Relaxed surfaces of RhIn (Pm-3m)

Miller indices refer to the conventional cell with roughly a = 3.2 Å. A slab's termination, or an adsorbate's site, needn't be the most stable one. Unless it was free, the lattice is the bulk crystal's, which may come from another functional.

A (110) slab (7 In and 7 Rh atoms), relaxed in r2SCAN+rVV10:
14
Lattice="3.1913 0 0 0 4.5132 0 0 0 27.8796" pbc="T T F"
In 1.596 0 6.984
Rh 0 2.257 7.323
In 1.596 2.257 9.437
Rh 0 0 9.46
In 1.596 0 11.67
Rh 0 2.257 11.707
Rh 0 0 13.94
In 1.596 2.257 13.94
In 1.596 0 16.209
Rh 0 2.257 16.172
Rh 0 0 18.419
In 1.596 2.257 18.443
Rh 0 2.257 20.557
In 1.596 0 20.896

A (211) slab (24 In and 24 Rh atoms), relaxed in r2SCAN+rVV10:
48
Lattice="5.5275 0 0 0 9.0264 0 0 0 29.9742" pbc="T T F"
In 1.001 0 7.19
Rh 3.774 0 7.501
In 4.607 2.378 8.315
In 4.607 6.648 8.315
Rh 1.809 2.167 8.615
Rh 1.809 6.859 8.615
In 2.693 4.513 9.54
Rh 5.474 4.513 9.775
In 2.747 0 9.876
Rh 5.492 0 9.867
In 0.886 2.274 11.082
Rh 3.666 2.296 11.092
Rh 3.666 6.73 11.092
In 0.886 6.753 11.082
In 4.597 4.513 12.344
Rh 1.81 0 12.426
In 4.576 0 12.393
Rh 1.851 4.513 12.394
In 2.76 2.261 13.675
Rh 5.52 2.26 13.697
In 2.76 6.765 13.675
Rh 5.52 6.767 13.697
In 0.908 0 15.006
Rh 3.667 0 14.996
In 0.934 4.513 14.968
Rh 3.703 4.513 14.978
Rh 1.85 2.253 16.277
In 4.61 2.252 16.3
Rh 1.85 6.773 16.277
In 4.61 6.774 16.3
Rh 0.032 4.513 17.548
In 2.773 0 17.63
Rh 5.52 0 17.581
In 2.794 4.513 17.582
In 0.957 2.239 18.893
Rh 3.704 2.217 18.882
In 0.957 6.787 18.893
Rh 3.704 6.809 18.882
Rh 1.878 4.513 20.107
In 4.623 4.513 20.098
Rh 1.896 0 20.199
In 4.677 0 20.434
Rh 0.033 2.346 21.359
Rh 0.033 6.681 21.359
In 2.763 2.135 21.659
In 2.763 6.891 21.659
Rh 3.596 4.513 22.473
In 0.842 4.513 22.784

A (210) slab (22 In and 22 Rh atoms), relaxed in r2SCAN+rVV10:
44
Lattice="6.3826 0 0 0 7.136 0 0 0 30.0392" pbc="T T F"
In 1.596 6.67 7.27
Rh 3.207 1.487 8.126
Rh 6.367 1.487 8.126
In 1.596 3.569 8.404
In 4.787 3.653 8.401
Rh 0.032 5.626 9.309
Rh 3.159 5.626 9.309
In 4.787 0.597 9.998
In 1.596 0.697 10.091
Rh 3.207 2.842 10.763
Rh 6.367 2.842 10.763
In 1.596 4.96 11.412
In 4.787 4.968 11.417
Rh 3.196 7.11 12.202
Rh 6.378 7.11 12.202
In 1.596 2.136 12.867
In 4.787 2.126 12.859
Rh 0.001 4.278 13.59
Rh 3.19 4.278 13.59
In 1.596 6.415 14.315
In 4.787 6.415 14.316
Rh 0 1.427 15.02
Rh 3.191 1.427 15.02
In 1.596 3.576 15.723
In 4.787 3.575 15.724
Rh 3.192 5.712 16.449
Rh 6.382 5.712 16.449
In 1.596 0.728 17.18
In 4.787 0.718 17.172
Rh 0.004 2.88 17.838
Rh 3.187 2.88 17.838
In 1.596 5.023 18.622
In 4.787 5.03 18.627
Rh 0.015 0.013 19.276
Rh 3.176 0.013 19.276
In 4.787 2.158 19.948
In 1.596 2.258 20.041
Rh 3.224 4.364 20.731
Rh 6.35 4.364 20.731
In 1.596 6.337 21.638
In 4.787 6.422 21.636
Rh 0.016 1.368 21.913
Rh 3.175 1.368 21.913
In 4.787 3.321 22.77

A (221) slab (30 In and 30 Rh atoms), relaxed in r2SCAN+rVV10:
60
Lattice="7.136 0 0 -2.8544 8.5632 0 0 0 30.2966" pbc="T T F"
In 0.754 0.264 7.27
Rh 1.555 2.762 7.948
Rh 0.061 7.288 7.93
In 3.734 1.235 8.023
In 2.094 5.462 8.076
Rh 2.912 8.087 8.804
Rh 4.184 3.79 8.919
In 6.384 2.238 9.144
In 5.013 6.324 9.112
Rh 0.003 4.767 9.846
Rh 1.418 0.463 9.912
In 2.141 3.088 10.435
In 0.744 7.388 10.401
Rh 4.308 1.423 10.934
Rh 2.882 5.734 10.927
In 5.009 4.052 11.422
In 3.575 8.328 11.395
Rh -0.005 2.369 11.969
Rh -1.431 6.667 11.958
In 2.154 0.715 12.497
In 0.718 5 12.461
Rh 2.859 3.337 13.066
Rh 1.431 7.609 13.059
In 3.573 5.952 13.547
In 5 1.665 13.553
Rh 7.134 0.001 14.085
Rh -1.424 4.282 14.087
In 0.709 2.618 14.605
In -0.72 6.893 14.6
Rh 2.854 0.951 15.148
Rh 1.427 5.233 15.148
In 3.575 3.573 15.697
In 2.146 7.848 15.691
Rh 5.711 1.902 16.212
Rh 4.279 6.184 16.21
In 0.708 0.238 16.744
In -0.719 4.514 16.75
Rh 1.424 2.857 17.238
Rh -0.004 7.129 17.231
In 3.555 1.187 17.799
In 2.137 5.467 17.835
Rh 4.285 3.799 18.339
Rh 2.86 8.097 18.327
In 6.415 2.138 18.901
In 4.981 6.415 18.875
Rh 1.401 0.48 19.362
Rh -0.028 4.732 19.37
In 2.11 3.078 19.896
In 0.714 7.378 19.862
Rh 4.29 1.44 20.385
Rh 2.851 5.699 20.451
In 4.977 4.143 21.185
In 3.606 8.228 21.152
Rh -1.33 6.676 21.377
Rh -0.057 2.379 21.493
In 0.761 5.004 22.22
In 1.974 0.668 22.274
Rh 1.3 7.704 22.349
Rh 2.793 3.178 22.366
In 4.954 1.639 23.026
